Relaxed structures: Fd-3m HfW2(100) on F-43m BN(110)

2 cells of HfW2(100) on 6 of BN(110), with [010] along [001]; the film is strained by +1.3% and −4.5% in the plane and +1.6% along its normal. The learned potential PET-MAD placed the film on the substrate, for up to three pairs of terminations. DFT then relaxed up to 6 Å on each side of the interface, with the rest of the substrate held and the rest of the film rigid, and the same atoms of each slab alone.

The strained slab of Fd-3m HfW2(100) alone (14 Hf and 28 W atoms), relaxed in r2SCAN+rVV10:
42
Lattice="0 7.2211 0 -7.6592 0 0 0 0 25.6" pbc="T T F"
Hf -7.244 2.25 6.731
Hf -3.414 5.86 6.731
W -4.347 1.358 7.438
W -2.482 3.142 7.439
W -0.516 4.969 7.44
W -6.311 6.753 7.437
Hf -1.499 0.445 8.455
Hf -5.328 4.056 8.455
W -6.281 1.34 9.367
W -0.546 3.16 9.367
W -2.452 4.951 9.367
W -4.376 6.771 9.367
Hf -3.413 2.25 10.31
Hf -7.243 5.86 10.31
W -0.539 1.353 11.297
W -6.287 3.146 11.297
W -4.369 4.963 11.297
W -2.458 6.757 11.297
Hf -5.327 0.444 12.262
Hf -1.498 4.054 12.262
W -2.456 1.346 13.223
W -4.37 3.152 13.221
W -6.286 4.956 13.223
W -0.54 6.762 13.221
Hf -7.242 2.249 14.2
Hf -3.413 5.86 14.2
W -4.367 1.346 15.147
W -2.458 3.151 15.147
W -0.537 4.957 15.147
W -6.287 6.762 15.147
Hf -1.496 0.444 16.12
Hf -5.326 4.055 16.12
W -6.279 1.341 17.076
W -0.54 3.156 17.075
W -2.45 4.951 17.076
W -4.369 6.766 17.075
Hf -3.411 2.251 17.979
Hf -7.241 5.862 17.979
W -0.64 1.317 18.842
W -6.183 3.189 18.841
W -4.47 4.928 18.842
W -2.353 6.8 18.841

The interface (66 B, 14 Hf, 66 N and 28 W atoms), relaxed in r2SCAN+rVV10:
174
Lattice="0 7.2211 0 -7.6592 0 0 0 0 40.32" pbc="T T F"
N -6.383 2.765 6.813
N -3.83 2.765 6.813
N -1.277 2.765 6.813
N -6.383 6.375 6.813
N -3.83 6.375 6.813
N -1.277 6.375 6.813
B -5.107 3.421 7.032
B -2.554 3.421 7.032
B -0.001 3.421 7.032
B -5.107 7.031 7.032
B -2.554 7.031 7.032
B -0.001 7.031 7.032
B -6.383 1.801 8.036
B -3.83 1.801 8.036
B -1.277 1.801 8.036
B -6.383 5.412 8.036
B -3.83 5.412 8.036
B -1.277 5.412 8.036
N -5.106 0.923 8.054
N -2.553 0.923 8.054
N 0 0.923 8.054
N -5.106 4.534 8.054
N -2.553 4.534 8.054
N 0 4.534 8.054
N -6.383 2.706 9.361
N -3.83 2.706 9.361
N -1.277 2.706 9.361
B -5.106 3.607 9.377
B -2.553 3.607 9.377
B 0 3.607 9.377
N -6.383 6.317 9.361
N -3.83 6.317 9.361
N -1.277 6.317 9.361
B -5.106 7.217 9.377
B -2.553 7.217 9.377
B 0 7.217 9.377
N -5.106 0.903 10.629
N -2.553 0.903 10.629
N 0 0.903 10.629
B -6.383 1.805 10.629
B -3.83 1.805 10.629
B -1.276 1.805 10.629
N -5.106 4.513 10.629
N -2.553 4.513 10.629
N 0 4.513 10.629
B -6.383 5.416 10.629
B -3.83 5.416 10.629
B -1.276 5.416 10.629
B -5.106 0 11.906
B -2.553 0 11.906
B 0 0 11.906
N -6.383 2.708 11.906
N -3.83 2.708 11.906
N -1.276 2.708 11.906
B -5.106 3.611 11.906
B -2.553 3.611 11.906
B 0 3.611 11.906
N -6.383 6.319 11.906
N -3.83 6.319 11.906
N -1.276 6.319 11.906
N -5.106 0.903 13.183
N -2.553 0.903 13.183
N 0 0.903 13.183
B -6.383 1.805 13.183
B -3.83 1.805 13.183
B -1.276 1.805 13.183
N -5.106 4.513 13.183
N -2.553 4.513 13.183
N 0 4.513 13.183
B -6.383 5.416 13.183
B -3.83 5.416 13.183
B -1.276 5.416 13.183
B -5.106 0 14.459
B -2.553 0 14.459
B 0 0 14.459
N -6.383 2.708 14.459
N -3.83 2.708 14.459
N -1.276 2.708 14.459
B -5.106 3.611 14.459
B -2.553 3.611 14.459
B 0 3.611 14.459
N -6.383 6.319 14.459
N -3.83 6.319 14.459
N -1.276 6.319 14.459
N -5.106 0.903 15.736
N -2.553 0.903 15.736
N 0 0.903 15.736
B -6.383 1.805 15.736
B -3.83 1.805 15.736
B -1.276 1.805 15.736
N -5.106 4.513 15.736
N -2.553 4.513 15.736
N 0 4.513 15.736
B -6.383 5.416 15.736
B -3.83 5.416 15.736
B -1.276 5.416 15.736
N -6.383 2.702 17.002
N -3.831 2.71 17.02
N -1.274 2.71 16.997
B -7.649 3.615 17
B -5.114 3.608 17.016
B -2.556 3.602 16.995
N -6.388 6.327 17.019
N -3.834 6.311 17.017
N -1.284 6.314 17.006
B -5.108 7.216 16.999
B -2.556 7.213 16.999
B -0.011 7.216 17.013
N -5.102 0.94 18.302
N -2.548 0.902 18.266
N -0.001 0.903 18.293
B -6.402 1.803 18.306
B -3.821 1.805 18.328
B -1.275 1.784 18.256
N -7.657 4.536 18.279
N -5.119 4.533 18.302
N -2.562 4.519 18.32
B -6.386 5.423 18.311
B -3.837 5.398 18.311
B -1.26 5.404 18.311
B -2.573 3.431 19.359
B -0.03 3.556 19.443
B -5.108 7.15 19.39
N -6.411 2.724 19.483
N -1.302 2.71 19.495
N -1.246 6.294 19.533
B -2.451 7.185 19.472
N -3.837 2.758 19.604
B -5.139 3.552 19.568
N -6.344 6.394 19.601
N -3.855 6.377 19.551
B -0.026 7.173 19.558
W -1.303 1.522 21.297
W -5.334 5.339 21.294
W -6.739 3.357 21.429
W -3.258 7.082 21.495
Hf -0.439 6.002 21.952
Hf -4.08 2.517 22.11
W -7.084 1.53 23.171
W -1.281 3.351 23.153
W -3.193 5.148 23.196
W -5.163 6.979 23.219
Hf -2.248 0.662 24.176
Hf -6.065 4.28 24.173
W -5.136 1.566 25.104
W -3.221 3.362 25.11
W -1.299 5.165 25.102
W -7.059 6.966 25.102
Hf -0.34 2.462 26.08
Hf -4.184 6.071 26.076
W -3.221 1.557 27.041
W -5.137 3.362 27.044
W -7.051 5.168 27.041
W -1.307 6.972 27.044
Hf -6.094 0.654 28.003
Hf -2.264 4.265 28.003
W -1.307 1.557 28.963
W -7.05 3.364 28.962
W -5.136 5.167 28.963
W -3.22 6.974 28.962
Hf -4.178 2.461 29.924
Hf -0.349 6.072 29.924
W -7.053 1.55 30.882
W -1.303 3.371 30.881
W -3.224 5.161 30.882
W -5.132 6.982 30.881
Hf -2.264 0.655 31.808
Hf -6.094 4.266 31.808
W -5.124 1.568 32.797
W -3.225 3.356 32.793
W -1.294 5.178 32.797
W -7.054 6.966 32.793
Hf -0.35 2.464 33.508
Hf -4.18 6.075 33.508

The strained slab of Fd-3m HfW2(100) alone (14 Hf and 28 W atoms), relaxed in r2SCAN+rVV10:
42
Lattice="0 7.2211 0 -7.6592 0 0 0 0 25.6" pbc="T T F"
W -1.42 1.501 6.738
W -6.998 3.433 6.738
W -5.248 5.11 6.738
W -3.168 7.042 6.738
Hf -4.209 2.466 7.586
Hf -0.379 6.077 7.586
W -7.079 1.558 8.51
W -1.337 3.373 8.51
W -3.249 5.169 8.51
W -5.167 6.984 8.51
Hf -2.294 0.66 9.491
Hf -6.123 4.271 9.491
W -5.163 1.565 10.443
W -3.254 3.366 10.443
W -1.334 5.176 10.443
W -7.083 6.977 10.443
Hf -0.379 2.466 11.411
Hf -4.208 6.076 11.411
W -3.25 1.563 12.376
W -5.166 3.368 12.378
W -7.08 5.174 12.376
W -1.337 6.978 12.378
Hf -6.123 0.66 13.338
Hf -2.293 4.271 13.338
W -1.336 1.563 14.297
W -7.079 3.37 14.296
W -5.165 5.173 14.297
W -3.249 6.981 14.296
Hf -4.207 2.468 15.259
Hf -0.378 6.078 15.259
W -7.083 1.556 16.217
W -1.332 3.378 16.215
W -3.253 5.167 16.217
W -5.161 6.988 16.215
Hf -2.293 0.662 17.143
Hf -6.123 4.272 17.143
W -5.153 1.574 18.132
W -3.254 3.362 18.128
W -1.323 5.184 18.132
W -7.083 6.973 18.128
Hf -0.379 2.47 18.843
Hf -4.209 6.081 18.843
